Relaxed structures from a DFT study of Zr on Se's site in free-standing monolayer 1T-ZrSe2

They can include metastable forms and reference structures, such as a clean host or a free molecule. Learned potentials proposed many of the starting structures, and made any amorphous part.

A slab (Se71Zr37, charge -1, net moment 3 μB), relaxed in HSE06:
108
Lattice="22.7534 0 0 -11.3767 19.705 0 0 0 19" pbc="T T F"
Se -0.42 4.673 7.466
Se 20.768 1.088 7.784
Se 4.229 4.523 7.784
Se 18.717 4.519 7.939
Se 16.958 1.127 8.037
Se 5.768 1.051 8.131
Se 1.935 7.605 8.091
Se -2.036 7.774 8.103
Se 11.407 17.281 8.052
Se 7.574 17.411 8.068
Se 3.766 17.479 8.134
Se 9.526 1.094 8.216
Se 13.248 1.123 8.189
Se 1.967 1.225 8.233
Se 7.734 4.425 8.221
Se 15.109 4.459 8.216
Se 5.784 7.693 8.225
Se -0.027 10.935 8.206
Se 3.835 10.901 8.224
Se 1.894 14.182 8.213
Se 5.71 14.155 8.22
Se -3.779 17.476 8.243
Se -0.003 17.488 8.209
Se 11.419 4.442 8.275
Se 9.519 7.709 8.345
Se 16.978 7.744 8.27
Se 7.612 10.923 8.329
Se -3.845 10.973 8.311
Se -1.919 14.203 8.274
Se 9.496 14.175 8.284
Se -7.539 17.491 8.266
Zr 1.826 3.819 8.36
Se 13.253 7.731 8.364
Se 11.386 10.979 8.397
Se 15.14 10.989 8.393
Se -5.702 14.216 8.351
Se 13.29 14.255 8.375
Zr 20.632 3.385 9.154
Zr 11.21 19.566 9.222
Zr -0.133 6.624 9.473
Zr 7.506 19.678 9.462
Zr 3.903 6.536 9.634
Zr 5.792 3.215 9.652
Zr 16.977 3.276 9.68
Zr 18.87 6.643 9.731
Zr 1.895 9.814 9.705
Zr 5.653 16.392 9.687
Zr 3.771 19.678 9.678
Zr 3.935 0.004 9.798
Zr 9.53 3.275 9.809
Zr 13.258 3.285 9.809
Zr -1.929 9.889 9.811
Zr 0.007 13.107 9.801
Zr 3.779 13.112 9.781
Zr -1.861 16.38 9.821
Zr 1.894 16.386 9.754
Zr 9.432 16.372 9.755
Zr -3.71 19.655 9.761
Zr 0.032 19.676 9.774
Zr 7.644 6.561 9.863
Zr 11.402 6.594 9.922
Zr 15.148 6.592 9.884
Zr 5.7 9.845 9.878
Zr -5.727 9.915 9.931
Zr 7.577 13.115 9.869
Zr -3.801 13.155 9.908
Zr 11.396 13.183 9.943
Zr -5.665 16.444 9.857
Zr -9.489 16.578 9.854
Zr 9.497 9.874 9.959
Zr 13.275 9.898 9.98
Zr -7.606 13.224 9.968
Se 1.731 4.897 10.725
Zr 1.609 2.037 10.776
Se 19.106 2.217 10.98
Se -1.85 5.275 11
Se 9.499 18.795 11.053
Se 0.006 8.581 11.225
Se 5.75 18.649 11.18
Se -9.687 18.965 11.153
Se 15.227 2.149 11.3
Se 7.627 2.182 11.304
Se 5.621 5.426 11.271
Se 17.101 5.423 11.318
Se 3.73 8.614 11.29
Se 1.897 11.952 11.33
Se 3.81 15.317 11.324
Se 7.558 15.39 11.342
Se 1.944 18.593 11.307
Se 4.105 2.165 11.381
Se 11.421 2.155 11.376
Se 9.477 5.437 11.433
Se 13.289 5.439 11.442
Se -3.765 8.688 11.396
Se -1.863 12.002 11.412
Se 5.656 12.028 11.409
Se -3.759 15.347 11.436
Se 0.034 15.298 11.374
Se 11.327 15.452 11.404
Se -5.617 18.63 11.408
Se -1.86 18.613 11.361
Se 7.556 8.726 11.46
Se 11.372 8.749 11.524
Se 15.175 8.746 11.501
Se -5.674 12.057 11.506
Se 9.455 12.078 11.488
Se 13.257 12.096 11.534
Se -7.609 15.437 11.46

A slab (Se71Zr37, charge -1, net moment 1 μB), relaxed in HSE06:
108
Lattice="22.7534 0 0 -11.3767 19.705 0 0 0 19" pbc="T T F"
Se 20.717 1.019 7.504
Se 1.965 1.125 7.818
Se 0.057 4.425 7.821
Se 18.825 4.424 7.869
Se 11.345 17.374 7.869
Se 16.988 1.079 7.976
Se 3.872 4.427 7.994
Se -1.919 7.676 8.028
Se -7.585 17.49 8.026
Se 7.53 17.456 7.978
Se 5.734 1.127 8.073
Se 13.257 1.096 8.137
Se 15.127 4.382 8.083
Se 1.945 7.687 8.074
Se 17.047 7.67 8.098
Se -3.808 10.944 8.137
Se -0.007 10.951 8.131
Se -5.698 14.22 8.136
Se 5.681 14.217 8.138
Se 9.461 14.195 8.085
Se 13.269 14.213 8.097
Se -3.792 17.509 8.13
Se 3.768 17.503 8.12
Se 9.491 1.104 8.157
Se 7.592 4.398 8.162
Se 11.364 4.385 8.168
Se 5.709 7.662 8.162
Se 9.48 7.664 8.19
Se 13.258 7.662 8.16
Se 7.583 10.935 8.169
Se 11.367 10.936 8.16
Se 15.158 10.941 8.151
Se 3.804 10.953 8.158
Se -1.904 14.227 8.158
Se 1.891 14.229 8.163
Se -0.005 17.513 8.163
Zr 22.625 0.074 9.118
Zr 20.855 3.132 9.134
Zr 1.958 3.323 9.334
Zr 19.057 0.055 9.424
Zr 17.156 3.238 9.538
Zr -0.038 6.511 9.507
Zr 9.484 16.522 9.539
Zr -7.649 19.701 9.506
Zr 18.978 6.471 9.583
Zr 13.203 16.482 9.583
Zr 11.391 0 9.721
Zr 15.228 0.008 9.654
Zr 5.71 3.268 9.677
Zr 9.516 3.284 9.725
Zr 13.335 3.27 9.701
Zr 15.198 6.529 9.671
Zr 3.787 6.597 9.676
Zr 11.395 6.57 9.738
Zr -1.91 9.819 9.677
Zr 1.877 9.841 9.678
Zr 17.063 9.815 9.706
Zr 5.704 9.884 9.726
Zr 9.491 9.868 9.739
Zr 13.281 9.857 9.72
Zr -3.816 13.122 9.711
Zr -0.006 13.132 9.715
Zr 3.798 13.15 9.721
Zr 7.6 13.196 9.704
Zr 11.356 13.182 9.673
Zr 15.136 13.151 9.704
Zr -5.721 16.425 9.674
Zr -1.902 16.419 9.715
Zr 1.913 16.431 9.726
Zr 5.723 16.469 9.652
Zr -3.812 19.696 9.677
Zr 7.586 6.57 9.75
Se -1.824 5.234 10.998
Se -9.654 18.795 10.991
Se 3.629 2.201 11.08
Se 19.086 2.236 11.07
Se 1.825 5.328 11.082
Se 9.592 18.704 11.067
Se 15.241 2.187 11.208
Se 17.122 5.421 11.179
Se -3.776 8.667 11.204
Se -0.013 8.656 11.173
Se -7.655 15.387 11.202
Se 7.619 15.393 11.208
Se 11.36 15.403 11.178
Se -5.783 18.65 11.171
Se 5.82 18.686 11.154
Se 7.537 2.179 11.257
Se 11.385 2.189 11.28
Se 5.649 5.451 11.253
Se 9.484 5.464 11.301
Se 13.311 5.459 11.27
Se 3.759 8.722 11.258
Se 15.179 8.732 11.262
Se 7.577 8.766 11.302
Se 11.382 8.761 11.299
Se -5.704 12.034 11.259
Se -1.908 12.004 11.253
Se 1.889 12.018 11.263
Se 5.691 12.051 11.282
Se 9.487 12.084 11.271
Se 13.256 12.065 11.262
Se -3.832 15.336 11.252
Se -0.011 15.321 11.276
Se 3.822 15.35 11.257
Se -1.921 18.617 11.262
Se 1.931 18.625 11.257
Zr 21.533 1.493 11.496

A slab (Se71Zr37, charge +2, net moment 2 μB), relaxed in rev-vdW-DF2:
108
Lattice="22.6628 0 0 -11.3314 19.6266 0 0 0 19" pbc="T T F"
Se -0.417 4.636 7.388
Se 4.293 4.563 7.685
Se 20.793 1.097 7.754
Se 18.527 4.564 7.8
Se 16.889 1.151 7.912
Se 5.694 1.078 8.044
Se 1.936 7.493 8.017
Se -2.076 7.746 8.001
Se 11.379 17.19 7.996
Se 7.575 17.328 7.967
Se -0.006 17.427 8.046
Se 3.762 17.41 7.994
Se 9.487 1.134 8.087
Se 13.192 1.155 8.069
Se 3.85 10.825 8.141
Se -0.033 10.86 8.09
Se -1.93 14.125 8.131
Se 1.893 14.108 8.065
Se 5.715 14.07 8.128
Se -3.785 17.408 8.1
Se 7.751 4.465 8.155
Se 11.376 4.476 8.237
Se 15.012 4.486 8.158
Se 5.82 7.684 8.199
Se 16.853 7.739 8.228
Se -3.874 10.915 8.23
Se -7.576 17.39 8.187
Se 1.924 1.365 8.282
Zr 1.892 3.972 8.288
Se 7.616 10.861 8.328
Se -5.735 14.126 8.269
Se 9.486 14.081 8.264
Se 9.493 7.695 8.369
Se 13.174 7.728 8.381
Se 11.338 10.927 8.44
Se 15.039 10.945 8.401
Se 13.209 14.162 8.383
Zr 20.416 3.443 8.982
Zr 11.185 19.391 9.204
Zr 7.455 19.61 9.346
Zr -0.192 6.619 9.396
Zr 5.878 3.285 9.55
Zr 3.75 19.596 9.549
Zr 16.856 3.273 9.629
Zr 3.946 6.558 9.589
Zr 1.886 9.763 9.604
Zr 1.887 16.315 9.609
Zr 5.629 16.327 9.57
Zr -3.649 19.59 9.63
Zr 0.049 19.592 9.645
Zr 18.745 6.654 9.685
Zr -1.929 9.858 9.728
Zr 0.011 13.054 9.665
Zr 3.762 13.057 9.683
Zr -5.605 16.33 9.743
Zr -1.848 16.316 9.664
Zr 9.37 16.275 9.716
Zr -7.356 19.546 9.666
Zr 9.538 3.264 9.77
Zr 13.196 3.274 9.763
Zr -3.771 13.093 9.813
Zr 7.532 13.061 9.849
Zr 7.665 6.578 9.909
Zr 15.067 6.569 9.897
Zr 5.677 9.821 9.88
Zr 16.942 9.882 9.931
Zr -9.436 16.375 9.878
Zr 11.368 6.57 9.978
Zr 9.462 9.849 10.032
Zr -7.566 13.128 10.005
Zr 11.331 13.1 10.023
Zr 13.212 9.844 10.061
Se 1.693 4.863 10.72
Zr 1.761 2.127 10.83
Se 19.022 2.217 10.876
Se -1.876 5.221 10.905
Se 9.457 18.723 11.002
Se 5.731 18.578 11.083
Se 15.16 2.1 11.239
Se 7.613 2.151 11.235
Se 0.001 8.555 11.159
Se 1.876 11.899 11.233
Se 0.034 15.239 11.24
Se 3.783 15.27 11.219
Se -1.854 18.525 11.247
Se 1.938 18.503 11.198
Se -9.627 18.922 11.154
Se 11.38 2.102 11.331
Se 5.58 5.347 11.254
Se 17.044 5.386 11.302
Se 3.693 8.59 11.262
Se -1.839 11.972 11.332
Se -3.724 15.31 11.345
Se 7.496 15.355 11.307
Se -5.594 18.57 11.3
Se 4.17 2.1 11.393
Se -3.726 8.662 11.363
Se 5.598 12.012 11.394
Se 11.266 15.421 11.434
Se 9.441 5.381 11.468
Se 13.245 5.378 11.468
Se 7.498 8.693 11.522
Se -5.608 12.031 11.501
Se -7.533 15.401 11.453
Se 11.323 8.708 11.606
Se 15.144 8.706 11.551
Se 9.376 12.052 11.552
Se 13.218 12.062 11.612

A slab (Se71Zr37, charge +1, net moment 1 μB), relaxed in rev-vdW-DF2:
108
Lattice="22.6628 0 0 -11.3314 19.6266 0 0 0 19" pbc="T T F"
Se -0.422 4.628 7.415
Se 4.293 4.542 7.719
Se 20.773 1.097 7.771
Se 18.53 4.559 7.814
Se 16.888 1.142 7.934
Se 5.71 1.075 8.045
Se -2.068 7.736 8.024
Se 11.377 17.2 8.001
Se 7.573 17.335 7.99
Se 3.767 17.406 8.021
Se 9.483 1.122 8.11
Se 13.193 1.14 8.083
Se 1.933 7.462 8.06
Se -0.026 10.854 8.114
Se -1.922 14.125 8.149
Se 1.894 14.103 8.093
Se 5.711 14.069 8.147
Se -3.776 17.411 8.12
Se 0.002 17.42 8.069
Se 7.752 4.451 8.17
Se 11.376 4.462 8.228
Se 15.013 4.476 8.154
Se 5.807 7.672 8.212
Se 16.859 7.731 8.222
Se 3.846 10.816 8.162
Se -3.858 10.915 8.231
Se -7.548 17.4 8.185
Se 1.915 1.378 8.28
Zr 1.888 3.982 8.327
Se 7.606 10.861 8.323
Se -5.724 14.134 8.269
Se 9.47 14.099 8.261
Se 9.49 7.684 8.352
Se 13.173 7.722 8.358
Se 11.335 10.932 8.407
Se 15.048 10.944 8.369
Se 13.213 14.163 8.358
Zr 20.413 3.44 9.005
Zr 11.201 19.416 9.214
Zr -0.2 6.611 9.443
Zr 7.473 19.61 9.39
Zr 5.87 3.257 9.585
Zr 16.855 3.266 9.635
Zr 3.964 6.538 9.628
Zr 1.888 9.746 9.629
Zr 1.887 16.314 9.639
Zr 5.636 16.329 9.593
Zr 3.76 19.601 9.575
Zr 18.74 6.655 9.698
Zr -1.938 9.859 9.742
Zr 0.016 13.047 9.69
Zr 3.771 13.052 9.704
Zr -1.854 16.316 9.688
Zr 9.389 16.282 9.736
Zr -7.357 19.579 9.691
Zr -3.656 19.586 9.659
Zr 0.053 19.593 9.665
Zr 9.533 3.262 9.78
Zr 13.192 3.276 9.763
Zr -3.776 13.102 9.821
Zr -5.625 16.35 9.753
Zr 7.664 6.563 9.901
Zr 15.069 6.565 9.876
Zr 5.684 9.814 9.896
Zr 16.927 9.89 9.914
Zr 7.549 13.062 9.858
Zr -9.444 16.418 9.856
Zr 11.368 6.574 9.958
Zr 9.46 9.845 10.007
Zr 13.209 9.847 10.022
Zr 11.346 13.107 9.987
Zr -7.572 13.151 9.977
Se 1.667 4.834 10.767
Zr 1.734 2.085 10.851
Se 19.011 2.223 10.904
Se -1.896 5.217 10.935
Se 9.461 18.742 11.022
Se 5.724 18.571 11.112
Se -9.61 18.894 11.148
Se -0.003 8.554 11.189
Se 3.789 15.264 11.242
Se 1.936 18.504 11.222
Se 11.388 2.104 11.343
Se 15.159 2.105 11.258
Se 7.628 2.15 11.266
Se 5.602 5.354 11.29
Se 17.024 5.394 11.308
Se 3.704 8.59 11.286
Se 1.876 11.893 11.254
Se -1.846 11.969 11.347
Se 0.036 15.237 11.263
Se 7.51 15.351 11.325
Se -1.853 18.524 11.271
Se -5.598 18.564 11.327
Se 4.168 2.112 11.387
Se -3.738 8.666 11.37
Se 5.605 12.01 11.406
Se -3.725 15.308 11.355
Se 11.281 15.411 11.43
Se 9.447 5.388 11.467
Se 13.242 5.384 11.457
Se 7.517 8.696 11.516
Se 15.136 8.713 11.528
Se -5.619 12.03 11.487
Se 9.394 12.047 11.535
Se -7.54 15.394 11.452
Se 11.332 8.712 11.585
Se 13.215 12.065 11.583

A slab (Se71Zr37, net moment 2 μB), relaxed in rev-vdW-DF2:
108
Lattice="22.6628 0 0 -11.3314 19.6266 0 0 0 19" pbc="T T F"
Se -0.409 4.629 7.413
Se 4.282 4.547 7.715
Se 20.767 1.094 7.772
Se 18.543 4.552 7.822
Se 16.893 1.137 7.945
Se -2.06 7.741 8.024
Se 11.362 17.191 8.02
Se 7.566 17.333 8.008
Se 3.763 17.403 8.029
Se 5.717 1.074 8.056
Se 9.493 1.116 8.117
Se 13.196 1.138 8.092
Se 1.932 7.503 8.054
Se -0.025 10.863 8.117
Se 1.901 14.106 8.107
Se -3.776 17.408 8.121
Se 0 17.422 8.085
Se 7.748 4.449 8.17
Se 11.377 4.46 8.226
Se 15.016 4.472 8.158
Se 5.804 7.678 8.211
Se 16.866 7.733 8.218
Se 3.841 10.83 8.175
Se -3.854 10.92 8.238
Se -1.92 14.13 8.158
Se 5.708 14.078 8.162
Se -7.556 17.4 8.197
Se 1.929 1.333 8.265
Zr 1.887 3.939 8.326
Se 7.602 10.867 8.325
Se -5.711 14.14 8.275
Se 9.469 14.103 8.272
Se 9.489 7.687 8.351
Se 13.18 7.722 8.355
Se 11.332 10.935 8.408
Se 15.051 10.944 8.368
Se 13.219 14.165 8.359
Zr 20.428 3.433 9.018
Zr 11.189 19.42 9.222
Zr -0.186 6.614 9.434
Zr 7.457 19.601 9.405
Zr 5.872 3.255 9.588
Zr 16.86 3.263 9.638
Zr 3.948 6.541 9.616
Zr 1.888 9.759 9.648
Zr 5.634 16.33 9.62
Zr 3.746 19.596 9.588
Zr 18.746 6.654 9.694
Zr 0.009 13.055 9.703
Zr 3.761 13.057 9.726
Zr -1.846 16.313 9.704
Zr 1.889 16.317 9.653
Zr -7.36 19.576 9.697
Zr -3.662 19.577 9.667
Zr 0.04 19.591 9.682
Zr 9.535 3.261 9.781
Zr 13.196 3.273 9.767
Zr -1.928 9.86 9.751
Zr -3.781 13.099 9.833
Zr 9.39 16.285 9.754
Zr -5.612 16.351 9.77
Zr 7.661 6.566 9.9
Zr 15.073 6.565 9.878
Zr 5.685 9.819 9.897
Zr 16.938 9.888 9.916
Zr 7.54 13.066 9.867
Zr -9.441 16.419 9.866
Zr 11.37 6.573 9.953
Zr 9.467 9.847 10.007
Zr 13.217 9.849 10.019
Zr 11.34 13.11 9.99
Zr -7.575 13.151 9.978
Zr 1.722 2.085 10.835
Se 1.68 4.842 10.751
Se 19.016 2.224 10.912
Se -1.881 5.224 10.938
Se 9.459 18.744 11.039
Se 5.723 18.577 11.134
Se -0.005 8.55 11.196
Se 1.935 18.504 11.237
Se -9.611 18.893 11.161
Se 15.158 2.11 11.268
Se 7.625 2.154 11.272
Se 5.593 5.36 11.281
Se 17.028 5.395 11.308
Se 3.7 8.586 11.293
Se 1.875 11.901 11.277
Se 0.03 15.237 11.293
Se 3.78 15.262 11.265
Se 7.503 15.345 11.347
Se -1.849 18.526 11.289
Se -5.59 18.563 11.334
Se 4.156 2.108 11.389
Se 11.385 2.112 11.351
Se -3.738 8.662 11.375
Se -1.847 11.967 11.357
Se 5.61 12.003 11.42
Se -3.73 15.3 11.371
Se 11.278 15.404 11.444
Se 9.446 5.391 11.465
Se 13.243 5.389 11.459
Se 7.514 8.692 11.516
Se 15.131 8.712 11.529
Se -5.621 12.024 11.5
Se 9.399 12.042 11.542
Se -7.541 15.388 11.46
Se 11.331 8.71 11.587
Se 13.216 12.06 11.584

A slab (Se71Zr37, charge -1, net moment 1 μB), relaxed in rev-vdW-DF2:
108
Lattice="22.6628 0 0 -11.3314 19.6266 0 0 0 19" pbc="T T F"
Se 20.643 1.016 7.497
Se 1.939 1.122 7.802
Se 0.052 4.391 7.803
Se 18.715 4.417 7.894
Se 11.293 17.271 7.894
Se 16.902 1.1 7.968
Se 3.921 4.445 7.956
Se -1.928 7.634 8.04
Se -7.573 17.41 8.037
Se 7.515 17.359 7.969
Se 5.718 1.131 8.064
Se 13.2 1.114 8.132
Se 15.048 4.389 8.111
Se 16.976 7.638 8.149
Se 1.949 7.657 8.066
Se -0.019 10.895 8.119
Se 5.676 14.145 8.133
Se 9.436 14.108 8.111
Se -1.908 14.163 8.148
Se 1.883 14.16 8.138
Se 13.214 14.153 8.149
Se -3.793 17.433 8.117
Se -0.015 17.447 8.138
Se 3.748 17.429 8.087
Se 9.453 1.111 8.154
Se 7.581 4.397 8.176
Se 11.318 4.384 8.195
Se 5.71 7.638 8.177
Se 9.46 7.643 8.238
Se 13.208 7.635 8.223
Se -3.81 10.891 8.161
Se 3.8 10.901 8.155
Se 7.567 10.881 8.196
Se 11.327 10.893 8.223
Se 15.084 10.889 8.207
Se -5.692 14.151 8.16
Zr 22.554 0.025 9.089
Zr 20.741 3.165 9.091
Zr 2.043 3.361 9.278
Zr 18.91 0.014 9.371
Zr -0.03 6.507 9.516
Zr -7.6 19.618 9.512
Zr 17.009 3.262 9.588
Zr 9.44 16.371 9.589
Zr 5.731 3.252 9.709
Zr 18.893 6.471 9.654
Zr 3.793 6.609 9.71
Zr -1.893 9.786 9.705
Zr 1.873 9.81 9.687
Zr -3.809 13.066 9.744
Zr -0.013 13.084 9.719
Zr 3.769 13.092 9.727
Zr -1.896 16.344 9.718
Zr -5.691 16.365 9.702
Zr 1.899 16.361 9.713
Zr 5.675 16.38 9.655
Zr 13.163 16.398 9.653
Zr -3.788 19.615 9.685
Zr 0.002 19.615 9.725
Zr 3.804 19.623 9.655
Zr 9.497 3.275 9.769
Zr 13.26 3.253 9.759
Zr 7.558 6.545 9.811
Zr 15.112 6.52 9.766
Zr 11.343 6.551 9.824
Zr 9.456 9.818 9.825
Zr 13.235 9.822 9.815
Zr 16.996 9.777 9.776
Zr 5.696 9.858 9.77
Zr 7.559 13.128 9.76
Zr 11.313 13.099 9.767
Zr 15.077 13.102 9.776
Se -1.778 5.152 11.029
Se -9.647 18.783 11.026
Se 3.606 2.208 11.087
Se 19.015 2.195 11.079
Se 1.827 5.288 11.089
Se 9.52 18.642 11.079
Se -0.009 8.61 11.213
Se -5.769 18.585 11.21
Se 5.806 18.617 11.163
Se 7.503 2.151 11.317
Se 11.338 2.158 11.343
Se 15.173 2.154 11.27
Se 5.628 5.43 11.307
Se 17.062 5.38 11.268
Se -3.745 8.627 11.288
Se 3.727 8.693 11.318
Se -5.665 11.995 11.341
Se -1.89 11.956 11.298
Se 1.881 11.974 11.293
Se 5.649 12.01 11.344
Se -7.62 15.342 11.287
Se -3.811 15.283 11.296
Se -0.012 15.258 11.303
Se 3.797 15.295 11.283
Se 7.563 15.335 11.271
Se 11.302 15.357 11.268
Se -1.91 18.54 11.291
Se 1.924 18.539 11.282
Se 9.443 5.428 11.386
Se 13.261 5.427 11.367
Se 7.534 8.734 11.386
Se 11.33 8.722 11.415
Se 15.131 8.699 11.376
Se 9.442 12.042 11.368
Se 13.211 12.025 11.376
Zr 21.466 1.489 11.503

A slab (Se71Zr37, charge -2), relaxed in rev-vdW-DF2:
108
Lattice="22.6628 0 0 -11.3314 19.6266 0 0 0 19" pbc="T T F"
Se 20.632 1.008 7.503
Se 1.957 1.108 7.798
Se 0.049 4.412 7.799
Se 18.728 4.416 7.863
Se 11.298 17.281 7.864
Se 16.91 1.081 7.971
Se 3.883 4.422 7.959
Se -1.924 7.64 8.038
Se -7.567 17.411 8.039
Se 7.503 17.373 7.973
Se 5.716 1.126 8.068
Se 13.205 1.104 8.138
Se 15.051 4.385 8.093
Se 16.981 7.642 8.135
Se 1.945 7.659 8.068
Se -0.018 10.898 8.127
Se 9.435 14.114 8.095
Se 5.671 14.154 8.139
Se 13.219 14.157 8.134
Se -3.792 17.433 8.127
Se 3.749 17.429 8.1
Se 9.452 1.102 8.159
Se 7.57 4.389 8.169
Se 11.315 4.377 8.18
Se 5.698 7.631 8.168
Se 9.454 7.639 8.221
Se 13.207 7.633 8.203
Se -3.805 10.897 8.164
Se 3.791 10.906 8.158
Se 7.56 10.882 8.18
Se 11.325 10.892 8.203
Se 15.085 10.891 8.194
Se -5.686 14.155 8.164
Se -1.904 14.166 8.163
Se 1.882 14.164 8.154
Se -0.013 17.446 8.155
Zr 22.545 0.039 9.105
Zr 20.748 3.152 9.103
Zr 1.994 3.33 9.307
Zr 18.929 0.025 9.41
Zr -0.035 6.49 9.514
Zr -7.617 19.621 9.514
Zr 17.036 3.252 9.565
Zr 18.897 6.459 9.638
Zr 9.448 16.398 9.57
Zr 13.153 16.41 9.637
Zr 15.147 0.004 9.67
Zr 5.707 3.249 9.701
Zr 13.269 3.249 9.745
Zr 15.117 6.509 9.741
Zr 3.778 6.588 9.702
Zr -1.89 9.784 9.712
Zr 1.875 9.802 9.699
Zr -0.012 13.085 9.736
Zr 3.769 13.091 9.737
Zr 7.56 13.136 9.747
Zr 11.307 13.108 9.741
Zr -1.894 16.346 9.736
Zr -5.692 16.368 9.713
Zr 1.91 16.367 9.734
Zr 5.691 16.385 9.672
Zr -3.795 19.621 9.7
Zr 0.002 19.616 9.737
Zr 9.494 3.275 9.762
Zr 7.551 6.541 9.791
Zr 11.344 6.551 9.803
Zr 9.457 9.819 9.803
Zr 13.233 9.821 9.797
Zr 16.997 9.773 9.769
Zr 5.695 9.855 9.761
Zr -3.81 13.065 9.754
Zr 15.071 13.105 9.768
Se -1.783 5.156 11.035
Se -9.647 18.775 11.037
Se 3.601 2.205 11.104
Se 19.02 2.217 11.088
Se 1.822 5.287 11.104
Se 9.541 18.633 11.089
Se -0.011 8.606 11.218
Se -5.772 18.585 11.219
Se 5.812 18.62 11.185
Se 7.497 2.16 11.318
Se 11.34 2.168 11.339
Se 15.18 2.166 11.273
Se 5.628 5.429 11.3
Se 13.265 5.429 11.348
Se 17.058 5.38 11.251
Se -3.75 8.618 11.285
Se 3.731 8.683 11.318
Se -5.671 11.992 11.338
Se -1.892 11.954 11.308
Se 1.888 11.972 11.305
Se 5.659 12.007 11.339
Se 9.446 12.044 11.349
Se -7.632 15.341 11.285
Se -3.815 15.283 11.309
Se -0.012 15.258 11.323
Se 3.804 15.293 11.298
Se 7.576 15.332 11.276
Se 11.301 15.352 11.253
Se -1.908 18.546 11.305
Se 1.927 18.545 11.297
Se 9.44 5.431 11.371
Se 7.534 8.73 11.371
Se 11.327 8.72 11.401
Se 15.127 8.695 11.358
Se 13.206 12.024 11.358
Zr 21.479 1.494 11.497
